Relaxed structures: Fd-3m C(100) on Pna21 ZnSiN2(100)

10 cells of C(100) on 2 of ZnSiN2(100), with [011] along [001]; the film is strained by −0.3% and −0.7% in the plane and +0.1% along its normal. The learned potential PET-MAD placed the film on the substrate, for up to three pairs of terminations. DFT then relaxed up to 6 Å on each side of the interface, with the rest of the substrate held and the rest of the film rigid, and the same atoms of each slab alone.

The interface (C160H20N56Si28Zn28), relaxed in r2SCAN+rVV10:
292
Lattice="5.0186 0 0 0 12.4886 0 0 0 46.08" pbc="T T F"
N 0.488 5.348 6.773
N 0.488 11.592 6.773
Zn 2.351 5.465 7.008
Zn 2.351 11.71 7.008
N 0.771 2.506 7.082
N 0.771 8.75 7.082
Si 2.385 2.41 7.332
Si 2.385 8.655 7.332
Zn 5.017 0.754 7.601
N 3.296 3.793 7.55
Si 0.037 3.984 7.625
Zn 5.017 6.998 7.601
N 3.296 10.037 7.55
Si 0.037 10.228 7.625
N 3.017 0.945 7.892
N 3.017 7.189 7.892
N 0.461 4.049 9.376
N 0.461 10.294 9.376
Si 2.495 0.766 9.593
Zn 2.489 3.928 9.576
Si 2.495 7.011 9.593
Zn 2.489 10.172 9.576
N 0.776 0.621 9.658
N 0.776 6.866 9.658
N 3.289 5.623 10.23
N 3.289 11.867 10.23
Si 0.016 5.458 10.303
Si 0.016 11.703 10.303
Zn 0.011 2.342 10.355
Zn 0.011 8.586 10.355
N 2.993 2.179 10.491
N 2.993 8.423 10.491
N 0.476 5.296 11.985
N 0.476 11.54 11.985
Zn 2.51 5.467 12.112
Zn 2.51 11.712 12.112
Si 2.506 2.341 12.169
Si 2.506 8.585 12.169
N 0.771 2.505 12.258
N 0.771 8.749 12.258
N 3.28 3.739 12.84
N 3.28 9.984 12.84
Si 5.015 3.903 12.929
Si 5.015 10.148 12.929
Zn 0 0.777 12.985
Zn 0 7.021 12.985
N 2.985 0.948 13.112
N 2.985 7.193 13.112
N 0.476 4.071 14.6
N 0.476 10.315 14.6
Zn 2.51 3.899 14.727
Zn 2.51 10.143 14.727
Si 2.506 0.781 14.783
Si 2.506 7.025 14.783
N 0.771 0.617 14.872
N 0.771 6.862 14.872
Si 5.015 5.463 15.543
N 3.28 5.627 15.454
Si 5.015 11.707 15.543
N 3.28 11.871 15.454
Zn 0 2.345 15.6
Zn 0 8.589 15.6
N 2.985 2.174 15.727
N 2.985 8.418 15.727
N 0.476 5.296 17.214
N 0.476 11.54 17.214
Zn 2.51 5.467 17.341
Zn 2.51 11.712 17.341
Si 2.506 2.341 17.398
Si 2.506 8.585 17.398
N 0.771 2.505 17.486
N 0.771 8.749 17.486
N 3.28 3.739 18.069
N 3.28 9.984 18.069
Zn 0 0.777 18.214
Si 5.015 3.903 18.157
Zn 0 7.021 18.214
Si 5.015 10.148 18.157
N 2.985 0.948 18.341
N 2.985 7.193 18.341
N 0.47 4.087 19.843
N 0.488 10.313 19.786
Zn 2.491 10.144 19.908
N 0.783 0.602 20.026
Si 2.506 0.777 19.986
Zn 2.513 3.928 20.015
Si 2.518 7.021 20.075
N 0.777 6.825 20.181
N 3.278 11.851 20.607
Zn 0.005 2.32 20.704
Si 5.008 11.71 20.685
Zn 0.006 8.597 20.752
Si 5.013 5.425 20.9
N 3.267 5.638 20.854
N 3.027 2.141 20.967
N 3.016 8.485 20.963
N 0.468 11.569 22.308
Zn 2.464 11.702 22.433
N 0.786 2.337 22.498
N 0.777 8.936 22.535
Si 2.498 2.123 22.622
N 0.424 5.153 22.62
Si 2.484 8.76 22.597
Zn 2.518 5.564 22.991
Si 0.073 10.279 23.348
Zn 4.99 0.682 23.386
Si 0.084 3.58 23.421
N 3.002 0.718 23.531
Zn 5.013 7.268 23.482
N 3.259 10.194 23.512
N 3.289 3.357 23.632
N 3.041 7.532 23.635
C 2.658 10.409 24.949
C 2.573 0.552 24.951
C 2.677 3.078 25.025
C 2.591 7.87 25.03
C 0.952 10.45 25.011
C 0.958 0.518 25.054
C 0.963 3.092 25.061
C 0.97 7.902 25.106
C 2.545 5.479 25.233
C 1.141 5.488 25.381
C 2.997 1.773 25.828
C 2.996 9.184 25.82
C 3.012 11.73 25.755
C 0.658 1.77 25.873
C 3.001 4.234 25.937
C 2.99 6.725 25.942
C 0.663 9.192 25.876
C 0.671 11.732 25.859
C 0.67 4.24 25.982
C 0.662 6.734 25.984
C 4.348 11.719 26.65
C 4.342 1.75 26.679
C 4.345 4.243 26.748
C 4.339 6.725 26.744
C 4.343 9.213 26.676
C 1.838 1.766 26.846
C 1.842 9.216 26.847
C 1.854 11.717 26.809
C 1.862 4.214 26.962
C 1.86 6.74 26.968
C 4.346 0.482 27.599
C 4.346 2.978 27.643
C 4.345 7.986 27.642
C 4.343 10.473 27.603
C 1.855 0.486 27.687
C 4.348 5.485 27.669
C 1.854 10.478 27.693
C 1.849 2.97 27.76
C 1.86 5.479 27.788
C 1.842 7.995 27.757
C 0.584 0.484 28.549
C 3.109 0.486 28.556
C 0.579 2.976 28.586
C 3.112 2.978 28.591
C 0.585 5.48 28.599
C 3.117 5.48 28.609
C 0.576 7.988 28.587
C 3.109 7.988 28.587
C 0.584 10.479 28.555
C 3.105 10.478 28.559
C 0.591 1.735 29.469
C 3.1 1.735 29.469
C 0.591 4.233 29.469
C 3.1 4.233 29.469
C 0.591 6.731 29.469
C 3.1 6.731 29.469
C 0.591 9.228 29.469
C 3.1 9.228 29.469
C 0.591 11.726 29.469
C 3.1 11.726 29.469
C 1.846 1.735 30.36
C 4.355 1.735 30.36
C 1.846 4.233 30.36
C 4.355 4.233 30.36
C 1.846 6.731 30.36
C 4.355 6.731 30.36
C 1.846 9.228 30.36
C 4.355 9.228 30.36
C 1.846 11.726 30.36
C 4.355 11.726 30.36
C 1.846 0.486 31.251
C 4.355 0.486 31.251
C 1.846 2.984 31.251
C 4.355 2.984 31.251
C 1.846 5.482 31.251
C 4.355 5.482 31.251
C 1.846 7.98 31.251
C 4.355 7.98 31.251
C 1.846 10.477 31.251
C 4.355 10.477 31.251
C 0.591 0.486 32.142
C 3.1 0.486 32.142
C 0.591 2.984 32.142
C 3.1 2.984 32.142
C 0.591 5.482 32.142
C 3.1 5.482 32.142
C 0.591 7.98 32.142
C 3.1 7.98 32.142
C 0.591 10.477 32.142
C 3.1 10.477 32.142
C 0.591 1.735 33.033
C 3.1 1.735 33.033
C 0.591 4.233 33.033
C 3.1 4.233 33.033
C 0.591 6.731 33.033
C 3.1 6.731 33.033
C 0.591 9.228 33.033
C 3.1 9.228 33.033
C 0.591 11.726 33.033
C 3.1 11.726 33.033
C 1.846 1.735 33.924
C 4.355 1.735 33.924
C 1.846 4.233 33.924
C 4.355 4.233 33.924
C 1.846 6.731 33.924
C 4.355 6.731 33.924
C 1.846 9.228 33.924
C 4.355 9.228 33.924
C 1.846 11.726 33.924
C 4.355 11.726 33.924
C 1.846 0.487 34.811
C 4.356 0.487 34.811
C 1.846 2.985 34.811
C 4.356 2.985 34.811
C 1.846 5.482 34.811
C 4.356 5.482 34.811
C 1.846 7.98 34.811
C 4.356 7.98 34.811
C 1.846 10.478 34.811
C 4.356 10.478 34.811
C 0.592 0.486 35.7
C 3.101 0.486 35.7
C 0.592 2.984 35.7
C 3.101 2.984 35.7
C 0.592 5.482 35.7
C 3.101 5.482 35.7
C 0.592 7.98 35.7
C 3.101 7.98 35.7
C 0.592 10.477 35.7
C 3.101 10.477 35.7
C 0.59 1.736 36.584
C 3.099 1.736 36.584
C 0.59 4.233 36.584
C 3.099 4.233 36.584
C 0.59 6.731 36.584
C 3.099 6.731 36.584
C 0.59 9.229 36.584
C 3.099 9.229 36.584
C 0.59 11.726 36.584
C 3.099 11.726 36.584
C 1.841 1.736 37.484
C 4.351 1.736 37.484
C 1.841 4.233 37.484
C 4.351 4.233 37.484
C 1.841 6.731 37.484
C 4.351 6.731 37.484
C 1.841 9.229 37.484
C 4.351 9.229 37.484
C 1.841 11.726 37.484
C 4.351 11.726 37.484
C 1.996 0.487 38.32
C 4.505 0.487 38.32
C 1.996 2.985 38.32
C 4.505 2.985 38.32
C 1.996 5.482 38.32
C 4.505 5.482 38.32
C 1.996 7.98 38.32
C 4.505 7.98 38.32
C 1.996 10.478 38.32
C 4.505 10.478 38.32
H 0.492 0.483 38.573
H 3.001 0.483 38.573
H 0.492 2.981 38.573
H 3.001 2.981 38.573
H 0.492 5.479 38.573
H 3.001 5.479 38.573
H 0.492 7.976 38.573
H 3.001 7.976 38.573
H 0.492 10.474 38.573
H 3.001 10.474 38.573
H 1.603 0.488 39.339
H 4.113 0.488 39.339
H 1.603 2.986 39.339
H 4.113 2.986 39.339
H 1.603 5.484 39.339
H 4.113 5.484 39.339
H 1.603 7.981 39.339
H 4.113 7.981 39.339
H 1.603 10.479 39.339
H 4.113 10.479 39.339

The strained slab of Fd-3m C(100) alone (C160H20), relaxed in r2SCAN+rVV10:
180
Lattice="5.0186 0 0 0 12.4886 0 0 0 28" pbc="T T F"
C 1.162 0.501 6.907
C 2.538 0.501 6.907
C 1.162 2.998 6.905
C 2.538 2.999 6.906
C 1.163 5.494 6.907
C 2.538 5.494 6.907
C 1.162 7.993 6.909
C 2.538 7.993 6.909
C 1.162 10.493 6.907
C 2.537 10.492 6.907
C 0.685 1.75 7.589
C 3.013 1.75 7.588
C 0.687 4.245 7.589
C 3.015 4.247 7.59
C 0.688 6.743 7.59
C 3.013 6.743 7.59
C 0.687 9.243 7.589
C 3.013 9.244 7.589
C 0.685 11.741 7.589
C 3.012 11.741 7.59
C 4.358 1.75 8.392
C 4.36 4.245 8.394
C 4.36 6.743 8.393
C 4.359 9.24 8.392
C 4.359 11.742 8.393
C 1.849 1.749 8.65
C 1.85 4.247 8.651
C 1.85 6.744 8.652
C 1.849 9.242 8.651
C 1.848 11.74 8.651
C 4.358 0.502 9.341
C 4.358 2.997 9.343
C 4.358 5.494 9.341
C 4.359 7.992 9.34
C 4.358 10.49 9.339
C 1.85 0.501 9.486
C 1.849 2.998 9.486
C 1.848 5.495 9.487
C 1.849 7.993 9.487
C 1.849 10.491 9.485
C 0.581 0.5 10.309
C 3.118 0.5 10.309
C 0.581 2.998 10.31
C 3.117 2.998 10.31
C 0.58 5.495 10.31
C 3.117 5.495 10.309
C 0.58 7.993 10.31
C 3.118 7.993 10.309
C 0.58 10.491 10.308
C 3.118 10.491 10.309
C 0.595 1.749 11.2
C 3.104 1.749 11.2
C 0.595 4.247 11.2
C 3.104 4.247 11.2
C 0.595 6.744 11.2
C 3.104 6.744 11.2
C 0.595 9.242 11.2
C 3.104 9.242 11.2
C 0.595 11.74 11.2
C 3.104 11.74 11.2
C 1.85 1.749 12.091
C 4.359 1.749 12.091
C 1.85 4.247 12.091
C 4.359 4.247 12.091
C 1.85 6.744 12.091
C 4.359 6.744 12.091
C 1.85 9.242 12.091
C 4.359 9.242 12.091
C 1.85 11.74 12.091
C 4.359 11.74 12.091
C 1.85 0.5 12.982
C 4.359 0.5 12.982
C 1.85 2.998 12.982
C 4.359 2.998 12.982
C 1.85 5.495 12.982
C 4.359 5.495 12.982
C 1.85 7.993 12.982
C 4.359 7.993 12.982
C 1.85 10.491 12.982
C 4.359 10.491 12.982
C 0.595 0.5 13.873
C 3.104 0.5 13.873
C 0.595 2.998 13.873
C 3.104 2.998 13.873
C 0.595 5.495 13.873
C 3.104 5.495 13.873
C 0.595 7.993 13.873
C 3.104 7.993 13.873
C 0.595 10.491 13.873
C 3.104 10.491 13.873
C 0.595 1.749 14.764
C 3.104 1.749 14.764
C 0.595 4.247 14.764
C 3.104 4.247 14.764
C 0.595 6.744 14.764
C 3.104 6.744 14.764
C 0.595 9.242 14.764
C 3.104 9.242 14.764
C 0.595 11.74 14.764
C 3.104 11.74 14.764
C 1.85 1.749 15.655
C 4.359 1.749 15.655
C 1.85 4.247 15.655
C 4.359 4.247 15.655
C 1.85 6.744 15.655
C 4.359 6.744 15.655
C 1.85 9.242 15.655
C 4.359 9.242 15.655
C 1.85 11.74 15.655
C 4.359 11.74 15.655
C 1.85 0.5 16.542
C 4.359 0.5 16.542
C 1.85 2.998 16.542
C 4.359 2.998 16.542
C 1.85 5.496 16.542
C 4.359 5.496 16.542
C 1.85 7.994 16.542
C 4.359 7.994 16.542
C 1.85 10.491 16.542
C 4.359 10.491 16.542
C 0.596 0.5 17.431
C 3.105 0.5 17.431
C 0.596 2.998 17.431
C 3.105 2.998 17.431
C 0.596 5.495 17.431
C 3.105 5.495 17.431
C 0.596 7.993 17.431
C 3.105 7.993 17.431
C 0.596 10.491 17.431
C 3.105 10.491 17.431
C 0.594 1.749 18.315
C 3.103 1.749 18.315
C 0.594 4.247 18.315
C 3.103 4.247 18.315
C 0.594 6.745 18.315
C 3.103 6.745 18.315
C 0.594 9.242 18.315
C 3.103 9.242 18.315
C 0.594 11.74 18.315
C 3.103 11.74 18.315
C 1.845 1.749 19.215
C 4.355 1.749 19.215
C 1.845 4.247 19.215
C 4.355 4.247 19.215
C 1.845 6.745 19.215
C 4.355 6.745 19.215
C 1.845 9.242 19.215
C 4.355 9.242 19.215
C 1.845 11.74 19.215
C 4.355 11.74 19.215
C 2 0.5 20.051
C 4.509 0.5 20.051
C 2 2.998 20.051
C 4.509 2.998 20.051
C 2 5.496 20.051
C 4.509 5.496 20.051
C 2 7.994 20.051
C 4.509 7.994 20.051
C 2 10.492 20.051
C 4.509 10.492 20.051
H 0.496 0.497 20.304
H 3.005 0.497 20.304
H 0.496 2.995 20.304
H 3.005 2.995 20.304
H 0.496 5.492 20.304
H 3.005 5.492 20.304
H 0.496 7.99 20.304
H 3.005 7.99 20.304
H 0.496 10.488 20.304
H 3.005 10.488 20.304
H 1.607 0.502 21.069
H 4.117 0.502 21.069
H 1.607 2.999 21.069
H 4.117 2.999 21.069
H 1.607 5.497 21.069
H 4.117 5.497 21.069
H 1.607 7.995 21.069
H 4.117 7.995 21.069
H 1.607 10.492 21.069
H 4.117 10.492 21.069
